Relaxed surfaces of LaInSeS2 (Pnma)

Miller indices refer to the conventional cell with roughly a = 7.3 Å, b = 10.1 Å, c = 6.7 Å. A slab's termination, or an adsorbate's site, needn't be the most stable one. Unless it was free, the lattice is the bulk crystal's, which may come from another functional.

A (121) slab (12 In, 12 La, 24 S and 12 Se atoms), relaxed in r2SCAN+rVV10 with the first 20 atoms held:
60
Lattice="9.9352 0 0 -0.9602 14.0358 0 0 0 25.4532" pbc="T T F"
Se 6.36 10.224 11.329
S 2.28 0.477 11.422
S 3.168 7.521 11.395
Se 7.273 2.929 11.608
S 0.193 5.369 11.806
La 0.235 2.39 12.151
La 4.617 1.935 12.609
In 2.724 5.327 12.727
In 7.691 5.327 12.727
In 2.244 12.345 12.727
In 7.211 12.345 12.727
S 4.68 13.265 12.678
La 0.831 8.719 12.844
S -0.193 11.425 12.775
La 5.213 8.265 13.302
S 5.255 5.286 13.647
Se 8.109 7.725 13.845
S 3.168 10.177 14.032
Se 9.023 0.43 14.124
S 2.28 3.133 14.058
Se 0.906 13.907 7.569
S 7.026 4.717 7.667
Se 2.031 6.631 7.755
S 7.677 11.274 7.97
S 5.03 8.669 8.125
S 5.608 0.988 8.741
La 4.834 5.975 8.9
In 7.44 2.674 9.007
In 3.069 1.362 9.122
La 9.382 5.746 9.101
S -0.034 2.92 9.188
In 2.516 8.73 9.154
In 7.289 9.128 9.218
La 5.543 12.395 9.462
La -0.158 12.122 9.669
S -0.121 8.842 9.91
Se 2.741 11.171 10.135
Se 3.425 3.723 10.438
S 6.96 6.75 10.602
S 7.7 13.781 10.67
S 6.723 10.909 14.784
S 8.423 3.905 14.851
Se 2.023 6.931 15.015
Se 1.746 13.519 15.318
S 5.569 1.812 15.544
La 4.645 12.568 15.784
La 8.88 12.295 15.991
In 8.094 1.526 16.235
In 2.932 1.924 16.299
S 5.482 7.734 16.265
In 2.379 9.292 16.331
La 6.001 4.908 16.352
In 7.943 7.981 16.447
La 0.614 4.679 16.553
S -0.16 9.666 16.712
S 0.417 1.985 17.328
S 6.746 13.416 17.484
Se 3.416 4.023 17.699
S 8.357 5.937 17.786
Se 3.581 10.783 17.885

A (101) slab (12 In, 12 La, 24 S and 12 Se atoms), relaxed in r2SCAN+rVV10:
60
Lattice="9.9352 0 0 0 9.9608 0 0 0 30.5107" pbc="T T F"
S 8.463 0.706 7.878
S 8.463 4.274 7.878
La 6.334 2.49 8.463
Se 3.33 2.49 8.947
La 0.319 2.49 9.022
S 5.541 5.417 9.492
S 5.541 9.524 9.492
Se 9.029 7.471 9.661
In 8.032 5.133 10.21
In 8.032 9.808 10.21
In 3.3 0.123 10.458
In 3.3 4.857 10.458
Se 7.709 2.49 11.01
Se 2.773 7.471 10.969
S 0.87 0.523 11.094
S 0.87 4.457 11.094
La 5.681 7.471 11.78
La 0.147 7.471 12.478
S 4.173 0.699 12.8
S 4.173 4.281 12.8
S 7.712 5.61 12.763
S 7.712 9.331 12.763
La 1.783 2.49 13.079
La 6.273 2.49 13.635
Se 9.121 2.49 14.487
S 1.154 5.6 14.56
Se 4.523 7.471 14.623
S 1.154 9.341 14.56
In 3.684 0 15.255
In 8.652 0 15.255
In 3.684 4.98 15.255
In 8.652 4.98 15.255
Se 2.845 2.49 15.888
S 6.214 0.619 15.951
S 6.214 4.361 15.951
Se 8.183 7.471 16.024
La 1.095 7.471 16.876
La 5.585 7.471 17.432
S 9.592 0.63 17.747
S 9.592 4.351 17.747
S 3.195 5.68 17.711
S 3.195 9.262 17.711
La 7.221 2.49 18.033
La 1.688 2.49 18.731
S 6.498 5.504 19.417
S 6.498 9.438 19.417
Se 4.595 2.49 19.542
Se 9.594 7.471 19.5
In 4.068 5.104 20.053
In 4.068 9.837 20.053
In 9.271 0.153 20.301
In 9.271 4.827 20.301
Se 8.275 2.49 20.849
S 1.827 0.436 21.019
S 1.827 4.544 21.019
La 7.049 7.471 21.489
Se 4.038 7.471 21.563
La 1.034 7.471 22.048
S 8.84 5.687 22.633
S 8.84 9.254 22.633

A (100) slab (8 In, 8 La, 16 S and 8 Se atoms), relaxed in r2SCAN+rVV10 with the first 16 atoms held:
40
Lattice="6.6772 0 0 0 9.9608 0 0 0 29.3662" pbc="T T F"
La 2.903 2.49 12.117
Se 0.944 7.471 12.551
In 0 0 12.844
In 0 4.98 12.844
Se 5.733 2.49 13.136
La 3.774 7.471 13.571
S 2.143 0.619 14.189
S 2.143 4.361 14.189
S 5.481 5.599 15.177
S 5.481 9.342 15.177
La 0.436 2.49 15.795
Se 2.394 7.471 16.23
In 3.339 0 16.522
In 3.339 4.98 16.522
Se 4.283 2.49 16.815
La 6.241 7.471 17.249
S 5.607 5.209 8.11
S 5.607 9.732 8.11
Se 2.326 7.471 8.398
Se 3.441 2.49 8.87
La 6.442 2.49 8.922
In 3.406 5.227 9.292
In 3.406 9.714 9.292
La 6.326 7.471 9.779
S 1.213 0.591 10.625
S 1.213 4.389 10.625
S 4.482 5.579 11.573
S 4.482 9.362 11.573
S 1.143 0.599 17.793
S 1.143 4.381 17.793
S 4.552 5.571 18.741
S 4.552 9.37 18.741
La 2.987 2.49 19.587
In 0.067 0.247 20.074
In 0.067 4.734 20.074
La 3.103 7.471 20.444
Se 0.102 7.471 20.496
Se 5.665 2.49 20.968
S 2.268 0.229 21.257
S 2.268 4.752 21.257

A (111) slab (12 In, 12 La, 24 S and 12 Se atoms), relaxed in r2SCAN+rVV10 with the first 22 atoms held:
60
Lattice="9.9352 0 0 4.4875 11.1204 0 0 0 28.9263" pbc="T T F"
In 3.204 1.163 12.249
In 8.172 1.163 12.249
S 8.615 7.287 12.507
S 0.768 0.305 12.585
Se 9.023 3.617 12.906
La 6.279 8.88 13.504
S 5.64 5.373 13.576
La 10.661 8.594 14.083
Se 2.786 2.996 14.158
S 8.615 10.639 14.171
In 3.204 5.624 14.463
In 8.172 5.624 14.463
S 7.728 0.61 14.755
La 5.682 2.655 14.844
Se 3.622 8.253 14.768
S 10.703 5.876 15.35
La 10.064 2.369 15.422
Se 7.321 7.632 16.021
S 5.64 10.944 16.341
S 7.728 3.962 16.419
In 8.172 10.086 16.678
In 13.139 10.086 16.678
S 5.455 1.401 7.606
S 13.099 9.375 8.055
Se 2.871 5.384 8.56
La 10.493 10.123 8.781
S 9.859 7.297 8.935
In 6.667 2.555 9.248
Se 7.091 5.059 9.342
S 8.981 1.914 9.803
In 12.679 7.593 9.8
La 4.926 10.585 9.866
In 7.72 7.598 10.192
La 10.332 4.635 10.252
Se 7.864 10.271 10.264
S 2.533 2.677 10.379
S 5.242 7.852 10.885
La 4.431 4.727 10.998
Se 11.879 9.832 11.453
S 5.722 2.058 11.77
S 12.067 6.24 12.067
S 4.081 5.226 16.98
S 10.796 9.14 17.218
Se 4.717 1.36 17.259
La 11.398 6.171 18.044
S 11.16 3.227 18.055
La 6.008 6.658 18.722
In 3.744 3.298 18.805
Se 8.278 1.031 18.888
In 8.139 3.613 18.9
S 4.222 9.024 18.871
La 1.298 0.472 19.145
S 7.706 9.441 19.119
Se 8.88 5.957 19.611
La 5.414 0.02 19.852
S 5.888 4.031 19.924
Se 3.294 6.002 20.528
S 3.282 1.651 20.716
In 12.59 8.4 20.714
S 11.217 9.816 21.914
